Relaxed structures from a DFT study of interstitial H in amorphous In-Ga-Zn oxide (In:Ga:Zn = 3:1:1)

They can include metastable forms and reference structures, such as a clean host or a free molecule. Learned potentials proposed many of the starting structures, and made any amorphous part.

A periodic cell (Ga14HIn42O98Zn14, charge +1), relaxed in HSE06:
169
Lattice="12.9117 0 0 0 12.9117 0 0 0 12.9117" pbc="T T T"
O 7.797 2.866 0.074
O 10.568 3.05 0.099
O 2.42 5.431 0.076
O 12.265 5.908 0.238
O 10.139 7.955 0.233
In 12.072 1.728 0.441
O 2.182 8.268 0.464
O 4.96 9.056 0.71
O 10.867 12.759 0.652
O 9.029 5.632 0.755
O 7.958 12.476 0.79
In 6.054 11.183 0.862
Zn 8.622 9.062 0.975
In 3.635 6.86 1.147
O 3.774 11.498 1.103
O 0.739 0.588 1.193
O 12.069 9.604 1.225
In 3.877 0.699 1.441
In 6.962 1.51 1.498
In 0.842 5.131 1.463
Ga 7.224 6.191 1.487
In 12.741 11.619 1.452
In 10.9 6.457 1.649
In 9.239 3.722 1.675
O 2.981 2.652 1.764
Zn 0.84 8.609 1.82
O 5.429 6.464 2.092
O 5.708 0.085 2.279
O 9.326 10.291 2.319
In 9.533 12.481 2.342
O 7.633 7.845 2.387
O 8.914 1.725 2.517
O 5.806 3.048 2.538
O 10.906 4.549 2.532
O 0.262 6.931 2.638
O 7.785 4.881 2.784
O 2.874 5.703 2.845
In 5.564 8.551 2.795
O 1.078 10.397 2.816
Zn 2.966 10.972 2.821
O 6.377 10.471 2.907
Zn 11.013 9.701 3.018
In 1.426 1.909 3.094
In 3.988 3.929 3.11
O 2.772 0.13 3.212
O 3.608 9.15 3.24
O 11.416 11.784 3.187
O 0.822 4.041 3.277
O 10.214 7.43 3.338
O 12.242 1.75 3.357
Zn 8.084 10.229 3.816
Zn 6.213 12.221 3.941
Ga 6.7 3.959 3.959
In 11.791 3.713 4.151
O 8.255 12.202 4.223
In 1.375 6.066 4.294
In 8.364 7.262 4.285
Zn 9.139 2.084 4.412
O 3.132 2.64 4.649
In 12.128 0.101 4.702
O 11.828 9.039 4.663
O 5.145 4.578 4.816
Ga 11.312 7.318 4.822
In 0.734 9.928 4.842
O 7.277 2.439 4.877
O 12.224 5.78 5.043
O 5.617 8.233 5.022
In 3.264 0.517 5.226
O 1.144 0.857 5.321
O 9.949 3.634 5.293
O 7.54 5.72 5.326
In 3.664 8.853 5.289
O 1.745 7.923 5.369
O 8.203 9.103 5.382
O 5.074 12.511 5.405
O 10.359 0.906 5.521
O 2.566 10.69 5.498
Zn 5.681 6.358 5.719
O 12.708 11.455 5.962
O 9.973 7.231 6.135
In 9.067 12.35 6.143
O 12.42 3.105 6.188
O 1.668 5.07 6.232
In 3.563 4.002 6.319
Ga 0.936 2.139 6.583
Ga 6.989 2.157 6.633
In 9.012 5.067 6.643
O 3.94 6.178 6.657
Zn 6.539 9.061 6.811
Ga 9.53 8.928 6.86
O 10.034 10.746 6.857
Zn 10.525 2.477 6.961
In 12.609 5.112 6.987
O 7.573 0.386 7.204
O 5.32 1.75 7.283
O 2.528 2.373 7.354
In 2.196 7.107 7.401
Ga 2.492 10.697 7.367
O 7.948 3.391 7.537
O 3.38 9.046 7.515
O 3.207 12.406 7.547
In 5.445 12.477 7.453
O 6.087 7.24 7.619
O 10.811 4.449 7.751
O 0.179 6.922 7.849
In 11.952 10.823 7.772
O 5.851 10.518 7.928
O 4.653 4.182 8.139
O 8.241 9.05 8.168
O 1.008 10.252 8.337
O 10.004 1.208 8.389
Ga 4.825 6.02 8.435
O 0.272 1.595 8.476
O 11.003 8.982 8.53
O 8.746 5.749 8.622
In 2.326 0.878 8.864
H 0.161 2.466 8.902
Ga 5.093 2.601 8.926
In 7.434 7.346 9.184
In 8.061 0.736 9.319
Zn 7.458 4.27 9.277
O 3.337 6.859 9.253
Zn 4.056 8.736 9.415
Ga 10.262 4.682 9.5
O 5.961 12.82 9.55
In 12.212 7.488 9.633
O 11.972 11.818 9.579
O 6.156 5.693 9.809
In 9.528 9.769 9.844
In 11.455 0.961 9.863
O 3.807 1.821 9.938
O 6.702 2.5 9.924
In 6.369 10.767 10.021
O 11.56 3.367 10.161
O 8.352 11.559 10.152
O 5.854 8.752 10.318
In 0.823 10.636 10.431
O 2.153 12.427 10.404
O 0.747 6.124 10.517
O 10.906 6.096 10.544
O 8.673 8.049 10.655
O 2.622 9.28 10.741
O 8.909 4.247 10.77
O 9.389 1.076 11.036
O 12.57 8.926 11.1
In 4.452 0.233 11.169
In 2.314 7.118 11.342
O 12.733 0.988 11.493
In 12.48 4.678 11.517
Zn 5.396 5.603 11.587
O 10.284 10.415 11.699
O 5.005 11.203 11.662
Ga 9.238 2.763 11.794
In 9.16 6.469 11.812
Zn 6.14 2.731 11.858
O 4.663 3.904 11.976
O 4.324 7.133 12.001
Ga 1.356 0.149 12.106
Ga 6.018 8.367 12.208
In 9.301 12.143 12.152
O 2.886 1.133 12.443
O 6.933 6.704 12.548
Ga 11.377 9.174 12.489
O 1.115 11.234 12.529
In 2.807 3.319 12.645
In 3.223 10.029 12.638
O 7.286 9.762 12.692
O 5.528 1.104 12.769
O 0.649 3.392 12.893

A periodic cell (Ga14HIn42O98Zn14, charge -1), relaxed in r2SCAN:
169
Lattice="12.9117 0 0 0 12.9117 0 0 0 12.9117" pbc="T T T"
O 0.633 3.408 0.041
O 10.625 3.113 0.147
O 12.267 5.956 0.255
O 10.068 7.926 0.297
O 2.117 8.263 0.465
In 12.089 1.746 0.657
O 8.001 12.458 0.733
O 10.893 12.771 0.691
O 8.966 5.622 0.805
O 4.854 8.805 0.834
In 6.064 11.295 0.832
Zn 8.558 9.06 0.963
In 3.681 6.899 1.075
O 3.819 11.492 1.115
O 0.824 0.529 1.226
O 12.052 9.54 1.283
In 3.942 0.788 1.426
In 7.034 1.5 1.413
In 12.744 11.571 1.447
In 0.886 5.194 1.459
Ga 7.156 6.039 1.514
O 3.023 2.779 1.686
In 9.247 3.7 1.673
In 10.888 6.471 1.694
O 5.319 5.845 1.878
Zn 0.848 8.615 1.885
O 5.771 0.099 2.256
O 9.27 10.223 2.345
In 9.495 12.433 2.329
O 7.417 7.727 2.428
O 8.95 1.692 2.509
O 5.831 2.917 2.516
O 10.871 4.59 2.583
O 0.174 6.967 2.688
O 2.784 5.846 2.775
O 1.111 10.425 2.84
In 4.137 4.168 2.881
O 7.809 4.783 2.858
In 5.533 8.7 2.869
O 6.412 10.561 2.91
Zn 2.984 11.121 2.898
Zn 10.972 9.632 3.047
O 12.184 1.842 3.067
In 1.513 2.03 3.075
O 11.365 11.714 3.138
O 2.929 0.214 3.221
O 0.818 4.106 3.303
O 10.174 7.481 3.379
O 3.619 9.316 3.375
Ga 6.686 3.823 3.944
Zn 8.075 10.282 3.885
Zn 6.19 12.31 3.974
In 11.799 3.726 4.164
In 1.346 6.107 4.316
In 8.322 7.358 4.339
O 8.255 12.239 4.252
Zn 9.156 2.076 4.395
In 12.113 0.166 4.478
O 3.22 2.808 4.465
O 11.844 9.035 4.691
O 5.202 4.616 4.766
O 7.291 2.347 4.886
Ga 11.309 7.316 4.863
In 0.746 9.963 4.893
O 1.097 0.962 4.987
O 5.648 8.249 5.017
O 12.204 5.76 5.107
In 3.321 0.793 5.267
O 9.96 3.618 5.317
O 10.395 0.914 5.448
O 7.57 5.796 5.39
O 1.765 7.957 5.386
In 3.698 8.937 5.423
O 5.027 12.553 5.429
O 8.263 9.198 5.451
O 2.543 10.744 5.635
Zn 5.713 6.361 5.723
O 12.668 11.569 5.8
O 12.437 3.033 6.213
In 3.528 3.993 6.23
O 1.69 5.104 6.245
O 9.987 7.259 6.184
In 9.118 12.357 6.176
Ga 0.75 1.763 6.617
In 9.069 5.105 6.632
O 3.959 6.222 6.613
Ga 7.03 2.144 6.66
Zn 6.658 9.11 6.827
O 2.519 2.081 7.025
Zn 10.555 2.456 6.96
In 12.664 5.009 7.047
Ga 9.71 8.959 7.026
O 10.14 10.836 7.024
O 7.58 0.38 7.216
O 5.323 1.786 7.239
In 2.174 7.105 7.401
O 7.961 3.434 7.523
Ga 2.492 10.776 7.508
In 5.379 12.495 7.503
O 6.08 7.293 7.624
O 3.322 9.07 7.615
O 10.832 4.419 7.824
O 0.157 6.881 7.845
In 12.079 11.477 7.757
O 5.857 10.518 7.907
O 3.247 12.404 7.856
O 0.076 0.696 7.998
O 4.528 4.181 8.117
O 8.263 9.113 8.189
O 10.046 1.158 8.336
Ga 4.808 6.03 8.401
O 0.905 10.402 8.35
O 8.738 5.793 8.61
O 10.97 8.871 8.559
Ga 5.073 2.613 8.895
In 2.108 1.04 9.008
Zn 7.415 4.294 9.249
O 3.304 6.835 9.243
In 7.434 7.408 9.199
In 8.096 0.721 9.325
Ga 10.144 4.748 9.516
Zn 4.036 8.718 9.465
In 12.158 7.446 9.627
O 6.016 12.789 9.581
H 1.203 2.503 9.665
In 11.588 1.089 9.821
O 6.128 5.7 9.772
O 11.732 11.752 9.79
O 3.868 1.766 9.913
O 6.714 2.508 9.855
In 9.671 9.845 9.878
In 6.421 10.735 10.004
O 8.401 11.561 10.181
O 5.847 8.736 10.318
O 11.181 3.287 10.371
O 0.673 6.04 10.505
In 0.731 10.631 10.465
O 2.095 12.409 10.495
O 10.868 6.07 10.611
O 8.686 8.105 10.682
O 2.557 9.249 10.746
O 8.771 4.372 10.822
O 9.408 1.127 11.002
In 4.399 0.157 11.115
O 12.507 8.886 11.132
In 2.249 7.077 11.312
O 12.668 0.984 11.61
In 12.387 4.623 11.575
Zn 5.392 5.56 11.576
Ga 9.416 2.855 11.698
O 4.97 11.119 11.653
Zn 6.2 2.675 11.795
In 9.058 6.47 11.841
O 4.699 3.845 11.911
O 4.312 7.128 11.893
O 10.195 10.352 11.87
In 9.431 12.231 12.105
Ga 1.329 0.157 12.164
Ga 5.943 8.319 12.22
O 2.9 1.136 12.446
In 2.783 3.319 12.528
O 6.891 6.681 12.547
Ga 11.348 9.106 12.551
O 1.091 11.188 12.579
O 5.572 1.025 12.705
In 3.139 10.042 12.666
O 7.145 9.712 12.77
O 7.877 2.837 12.908
O 2.43 5.446 12.904

A periodic cell (Ga14HIn42O98Zn14, charge -1), relaxed in HSE06:
169
Lattice="12.9117 0 0 0 12.9117 0 0 0 12.9117" pbc="T T T"
O 7.849 2.846 0.007
O 0.633 3.422 0.026
O 2.419 5.456 0.015
O 10.592 3.076 0.162
O 12.231 5.92 0.276
O 10.074 7.927 0.298
O 2.132 8.273 0.468
In 12.085 1.747 0.626
O 8.009 12.455 0.721
O 10.89 12.765 0.671
O 8.957 5.622 0.818
In 6.068 11.295 0.831
O 4.853 8.77 0.856
Zn 8.557 9.048 0.984
In 3.682 6.892 1.08
O 3.827 11.488 1.1
O 0.802 0.55 1.228
O 12.058 9.566 1.263
In 3.955 0.802 1.42
In 7.034 1.49 1.404
In 12.747 11.589 1.437
In 0.876 5.208 1.456
Ga 7.135 6.026 1.528
O 3.014 2.783 1.692
In 9.237 3.695 1.681
In 10.864 6.458 1.701
O 5.299 5.785 1.833
Zn 0.846 8.628 1.875
O 5.777 0.087 2.236
O 9.276 10.23 2.35
In 9.499 12.437 2.309
O 8.937 1.683 2.508
O 5.79 2.863 2.521
O 7.386 7.702 2.466
O 10.834 4.593 2.607
O 0.189 6.967 2.67
O 7.773 4.735 2.841
O 2.797 5.859 2.795
O 1.103 10.445 2.838
In 4.128 4.174 2.879
In 5.527 8.725 2.885
O 6.412 10.567 2.909
Zn 2.979 11.136 2.877
Zn 10.991 9.659 3.026
O 12.18 1.856 3.084
In 1.494 2.042 3.055
O 11.367 11.749 3.12
O 2.937 0.24 3.197
O 0.804 4.117 3.279
O 10.169 7.477 3.379
O 3.625 9.348 3.387
Ga 6.659 3.767 3.922
Zn 8.075 10.294 3.88
Zn 6.191 12.323 3.97
In 11.801 3.736 4.161
In 1.346 6.117 4.305
O 8.262 12.24 4.253
Zn 9.164 2.067 4.401
In 8.334 7.381 4.358
In 12.111 0.181 4.477
O 3.208 2.844 4.462
O 11.878 9.034 4.642
O 5.217 4.607 4.755
O 7.299 2.334 4.894
Ga 11.312 7.335 4.854
In 0.745 9.99 4.886
O 1.103 0.97 4.962
O 5.609 8.247 5.022
O 12.207 5.779 5.095
In 3.337 0.843 5.219
O 9.975 3.61 5.326
O 7.601 5.834 5.41
O 1.767 7.949 5.389
In 3.674 8.936 5.417
O 8.243 9.207 5.448
O 5.017 12.59 5.424
O 10.396 0.898 5.46
Zn 5.719 6.355 5.718
O 2.526 10.727 5.656
O 12.645 11.575 5.79
O 12.461 3.05 6.209
In 3.523 4.01 6.226
O 1.685 5.112 6.229
O 10.015 7.299 6.187
In 9.128 12.333 6.163
Ga 0.774 1.775 6.593
In 9.065 5.084 6.639
O 3.961 6.19 6.619
Ga 7.053 2.125 6.668
Zn 6.651 9.097 6.832
O 2.547 2.057 6.995
Zn 10.58 2.455 6.963
In 12.658 5.03 7.025
O 10.155 10.832 7.027
Ga 9.722 8.961 7.057
O 7.624 0.373 7.223
O 5.357 1.764 7.253
In 2.184 7.093 7.394
O 7.962 3.43 7.519
Ga 2.491 10.753 7.522
In 5.371 12.496 7.499
O 6.065 7.283 7.637
O 3.319 9.053 7.615
O 10.842 4.44 7.82
In 12.095 11.506 7.758
O 0.183 6.861 7.881
O 5.874 10.534 7.897
O 3.266 12.36 7.901
O 0.092 0.702 7.956
O 4.527 4.159 8.108
O 8.261 9.083 8.198
O 10.074 1.197 8.379
Ga 4.8 6.007 8.403
O 0.899 10.409 8.358
O 8.74 5.777 8.612
O 10.945 8.864 8.607
Ga 5.079 2.598 8.892
In 2.128 1.003 8.984
O 3.303 6.821 9.238
In 7.421 7.376 9.194
In 8.111 0.706 9.326
Zn 7.429 4.281 9.257
Ga 10.167 4.749 9.521
Zn 4.033 8.694 9.475
H 1.181 2.441 9.622
In 12.168 7.458 9.64
O 6.029 12.791 9.573
In 11.646 1.125 9.806
O 6.123 5.683 9.77
O 11.808 11.816 9.784
O 3.872 1.74 9.895
O 6.712 2.507 9.858
In 9.602 9.786 9.902
In 6.4 10.744 9.99
O 8.39 11.537 10.18
O 5.845 8.749 10.332
O 11.231 3.314 10.371
O 0.676 6.079 10.547
In 0.727 10.654 10.467
O 2.104 12.413 10.504
O 10.868 6.086 10.608
O 8.639 8.062 10.697
O 8.798 4.362 10.825
O 2.561 9.254 10.761
O 9.372 1.124 11.015
In 4.401 0.16 11.117
O 12.513 8.905 11.134
In 2.254 7.098 11.331
O 12.684 1.003 11.609
In 12.402 4.644 11.57
Zn 5.38 5.561 11.577
Ga 9.379 2.839 11.719
O 4.983 11.136 11.653
Zn 6.172 2.677 11.792
O 10.192 10.349 11.845
O 4.665 3.844 11.893
In 9.061 6.452 11.855
O 4.303 7.129 11.896
In 9.433 12.226 12.092
Ga 1.338 0.17 12.159
Ga 5.947 8.31 12.232
O 2.904 1.145 12.455
Ga 11.345 9.115 12.544
In 2.775 3.329 12.552
O 6.885 6.671 12.562
O 1.094 11.209 12.581
O 5.563 1.03 12.706
In 3.142 10.045 12.664
O 7.131 9.699 12.809

A periodic cell (Ga14HIn42O98Zn14, charge -1), relaxed in r2SCAN:
169
Lattice="12.9117 0 0 0 12.9117 0 0 0 12.9117" pbc="T T T"
O 7.943 2.756 0.015
O 10.677 3.079 0.13
O 0.656 3.406 0.091
O 10.108 7.923 0.249
O 12.284 5.962 0.252
O 2.135 8.259 0.459
In 12.152 1.714 0.627
O 10.973 12.724 0.733
O 9.006 5.602 0.769
O 4.893 8.853 0.76
O 8.042 12.439 0.758
In 6.079 11.208 0.86
Zn 8.594 9.027 0.964
In 3.676 6.875 1.063
O 0.866 0.501 1.253
O 12.069 9.542 1.275
O 3.792 11.433 1.25
In 3.912 0.689 1.514
In 7.038 1.467 1.458
In 0.873 5.175 1.489
Ga 7.199 6.087 1.486
In 12.795 11.557 1.498
In 9.263 3.677 1.642
In 10.889 6.458 1.673
O 3.027 2.694 1.765
Zn 0.866 8.586 1.876
O 5.388 6.185 2.084
O 5.787 0.049 2.267
O 9.317 10.233 2.315
O 7.573 7.768 2.371
In 9.56 12.437 2.366
O 8.96 1.689 2.536
O 5.912 2.972 2.574
O 10.89 4.561 2.559
O 0.187 6.954 2.696
O 7.836 4.835 2.825
O 2.798 5.76 2.76
In 5.559 8.516 2.803
In 4.166 4.113 2.885
O 1.123 10.362 2.859
O 6.37 10.454 2.914
Zn 3.026 10.955 3.026
Zn 10.989 9.625 3.054
O 12.246 1.778 3.151
In 1.522 1.985 3.156
O 11.426 11.696 3.225
O 2.903 0.138 3.325
O 0.82 4.088 3.34
O 3.599 9.026 3.308
O 10.2 7.449 3.371
Zn 8.075 10.206 3.816
Ga 6.756 3.914 4.015
Zn 6.199 12.21 3.962
In 11.794 3.688 4.152
O 8.26 12.176 4.195
In 1.347 6.067 4.316
In 8.334 7.257 4.303
Zn 9.134 2.089 4.417
O 3.223 2.767 4.47
In 12.184 0.111 4.614
O 5.179 4.636 4.767
O 11.777 9.043 4.754
Ga 11.313 7.294 4.861
In 0.732 9.896 4.888
O 7.306 2.432 4.992
O 5.767 8.214 4.962
O 12.202 5.741 5.089
O 1.126 0.962 5.157
In 3.339 0.738 5.338
O 9.975 3.606 5.331
O 7.584 5.661 5.349
O 10.403 0.898 5.408
O 1.636 7.919 5.396
In 3.707 8.624 5.364
O 8.296 9.123 5.393
O 5.145 12.653 5.432
O 2.641 10.568 5.454
Zn 5.744 6.344 5.688
O 12.781 11.508 5.966
In 3.51 4.035 6.138
In 9.126 12.338 6.092
O 12.46 3.072 6.197
O 9.982 7.19 6.186
O 1.682 5.117 6.302
O 3.89 6.485 6.424
Ga 0.873 1.96 6.693
In 9.052 5.053 6.687
Ga 7.048 2.145 6.771
Zn 6.63 9.109 6.761
Zn 10.622 2.43 6.935
Ga 9.635 8.925 6.897
O 10.092 10.768 6.901
In 12.617 5.045 7.038
O 2.657 2.168 7.076
O 7.644 0.351 7.207
Ga 2.533 10.679 7.314
O 5.358 1.82 7.398
In 2.1 7.139 7.421
O 6.113 7.265 7.53
O 3.235 12.374 7.503
In 5.472 12.502 7.481
O 3.414 9.051 7.56
O 8.031 3.379 7.651
O 10.817 4.401 7.819
O 0.078 6.921 7.834
In 12.007 10.949 7.81
O 5.963 10.532 7.883
O 4.441 4.346 7.972
O 10.316 1.026 8.247
O 8.29 9.043 8.156
O 0.377 1.223 8.313
Ga 4.778 6.143 8.334
O 1.043 10.245 8.315
O 11.033 8.997 8.541
O 8.717 5.766 8.664
In 2.309 0.763 8.872
Ga 4.812 2.788 8.904
In 8.499 0.641 9.249
O 3.265 6.87 9.204
In 7.401 7.399 9.174
Zn 7.384 4.309 9.318
Ga 10.187 4.683 9.535
Zn 4.018 8.743 9.451
O 5.644 12.736 9.567
O 6.047 5.841 9.748
In 12.161 7.453 9.653
O 12.031 11.772 9.711
In 11.763 1.059 9.836
In 9.543 9.766 9.859
H 7.5 1.769 10.039
O 3.57 1.967 9.969
In 6.33 10.816 10.048
O 6.099 3.147 10.115
O 8.376 11.55 10.156
O 11.369 3.317 10.307
O 5.829 8.786 10.301
O 0.691 6.037 10.483
In 0.854 10.599 10.451
O 2.25 12.351 10.498
O 10.859 6.078 10.592
O 8.64 8.067 10.68
O 8.846 4.236 10.81
O 2.611 9.26 10.771
O 9.863 1.008 11.069
O 12.604 8.854 11.149
In 4.407 0.273 11.18
In 2.224 7.105 11.345
Zn 5.351 5.518 11.511
O 12.875 1.05 11.593
In 12.416 4.628 11.593
Ga 9.448 2.715 11.708
O 10.294 10.354 11.748
In 9.081 6.441 11.817
O 5.001 11.191 11.797
O 4.302 7.108 11.889
Zn 6.145 2.811 11.987
Ga 1.412 0.106 12.193
Ga 5.97 8.306 12.185
In 9.473 12.177 12.157
O 2.934 1.117 12.516
O 4.736 4.028 12.504
O 6.902 6.65 12.533
Ga 11.395 9.11 12.528
In 2.8 3.314 12.646
O 1.143 11.17 12.58
O 7.216 9.688 12.729
In 3.198 10.041 12.709
O 5.556 1.108 12.778
O 2.373 5.471 12.909

A periodic cell (Ga14HIn42O98Zn14, charge -1), relaxed in HSE06:
169
Lattice="12.9117 0 0 0 12.9117 0 0 0 12.9117" pbc="T T T"
O 7.909 2.76 0.024
O 0.656 3.411 0.049
O 2.363 5.478 0.033
O 10.636 3.039 0.137
O 12.249 5.913 0.269
O 10.129 7.927 0.25
In 12.141 1.708 0.536
O 2.159 8.266 0.473
O 4.907 8.915 0.744
O 8.05 12.445 0.747
O 10.966 12.723 0.72
O 9.009 5.609 0.768
In 6.068 11.178 0.861
Zn 8.611 9.026 0.983
In 3.667 6.864 1.083
O 3.766 11.452 1.227
O 0.821 0.532 1.251
O 12.08 9.57 1.259
In 7.025 1.449 1.445
In 3.911 0.688 1.508
In 0.857 5.168 1.484
Ga 7.202 6.126 1.499
In 12.789 11.581 1.495
In 9.246 3.675 1.639
In 10.87 6.437 1.677
O 2.986 2.666 1.775
Zn 0.867 8.602 1.87
O 5.404 6.339 2.101
O 5.782 0.028 2.244
O 9.329 10.25 2.323
O 7.611 7.785 2.406
In 9.558 12.447 2.35
O 8.931 1.689 2.532
O 5.836 2.931 2.57
O 10.846 4.554 2.585
O 0.227 6.943 2.676
O 7.769 4.79 2.77
O 2.833 5.731 2.791
In 5.554 8.508 2.803
O 1.106 10.38 2.863
O 6.352 10.445 2.913
In 4.087 4.034 2.957
Zn 11.013 9.656 3.039
Zn 3.012 10.957 2.991
O 12.243 1.774 3.236
In 1.481 1.952 3.151
O 11.423 11.732 3.215
O 2.895 0.158 3.315
O 0.805 4.085 3.31
O 3.604 9.049 3.305
O 10.219 7.439 3.368
Zn 8.062 10.213 3.797
Ga 6.715 3.869 3.972
Zn 6.182 12.217 3.955
In 11.796 3.691 4.154
O 8.249 12.177 4.184
In 1.355 6.061 4.304
In 8.37 7.295 4.327
Zn 9.139 2.081 4.419
O 3.178 2.776 4.501
In 12.169 0.107 4.646
O 11.816 9.037 4.711
O 5.183 4.613 4.769
Ga 11.327 7.305 4.854
In 0.74 9.906 4.889
O 7.309 2.435 4.984
O 5.725 8.224 4.978
O 12.214 5.753 5.081
O 1.128 0.931 5.181
In 3.326 0.744 5.329
O 9.986 3.598 5.334
O 7.614 5.703 5.336
O 10.382 0.874 5.428
O 1.663 7.904 5.392
In 3.693 8.648 5.351
O 8.281 9.145 5.396
O 5.124 12.665 5.432
O 2.624 10.559 5.477
Zn 5.75 6.343 5.675
O 12.75 11.486 5.97
In 9.107 12.307 6.068
O 12.48 3.081 6.204
In 3.509 4.045 6.171
O 10 7.232 6.175
O 1.678 5.113 6.282
O 3.907 6.42 6.462
Ga 0.889 1.964 6.694
In 9.036 5.035 6.683
Ga 7.058 2.129 6.762
Zn 6.61 9.094 6.775
Zn 10.635 2.438 6.931
Ga 9.622 8.939 6.904
O 10.088 10.772 6.906
In 12.617 5.057 7.021
O 2.675 2.151 7.066
O 7.663 0.341 7.197
Ga 2.53 10.662 7.334
O 5.383 1.801 7.406
In 2.125 7.121 7.415
O 6.116 7.253 7.541
O 3.238 12.348 7.526
In 5.462 12.501 7.48
O 8.026 3.375 7.633
O 3.41 9.032 7.556
O 10.819 4.429 7.799
In 12.003 10.941 7.823
O 0.117 6.896 7.863
O 5.972 10.545 7.88
O 4.445 4.315 7.995
O 8.29 9.025 8.168
O 10.336 1.063 8.272
O 0.41 1.245 8.322
Ga 4.784 6.118 8.335
O 1.039 10.245 8.329
O 11.027 9.011 8.561
O 8.72 5.747 8.657
In 2.323 0.75 8.869
Ga 4.836 2.761 8.912
In 8.529 0.622 9.232
O 3.28 6.862 9.204
In 7.409 7.369 9.168
Zn 7.406 4.287 9.325
Ga 10.223 4.68 9.531
Zn 4.022 8.725 9.46
O 5.622 12.72 9.564
O 6.056 5.83 9.75
In 12.176 7.475 9.651
O 12.061 11.797 9.694
In 11.785 1.084 9.82
In 9.518 9.743 9.868
H 7.519 1.742 10.007
O 3.587 1.935 9.958
In 6.326 10.822 10.036
O 6.121 3.124 10.118
O 8.375 11.54 10.143
O 11.461 3.359 10.269
O 5.832 8.8 10.316
O 0.706 6.097 10.52
In 0.856 10.613 10.454
O 2.257 12.35 10.5
O 10.868 6.098 10.574
O 8.633 8.04 10.675
O 8.889 4.213 10.797
O 2.615 9.267 10.784
O 9.867 1.011 11.073
O 12.595 8.881 11.14
In 4.41 0.267 11.185
In 2.244 7.129 11.369
Zn 5.349 5.543 11.513
O 12.888 1.039 11.567
In 12.455 4.66 11.564
Ga 9.393 2.69 11.728
O 10.28 10.358 11.735
In 9.11 6.448 11.824
O 5.021 11.205 11.802
O 4.299 7.116 11.922
Zn 6.105 2.816 11.991
In 9.471 12.177 12.149
Ga 1.423 0.106 12.181
Ga 5.986 8.324 12.197
O 2.93 1.123 12.516
O 4.696 4.04 12.471
O 6.909 6.664 12.549
Ga 11.394 9.131 12.522
O 1.139 11.189 12.581
In 2.789 3.315 12.672
O 7.239 9.69 12.745
In 3.214 10.042 12.703
O 5.534 1.119 12.784
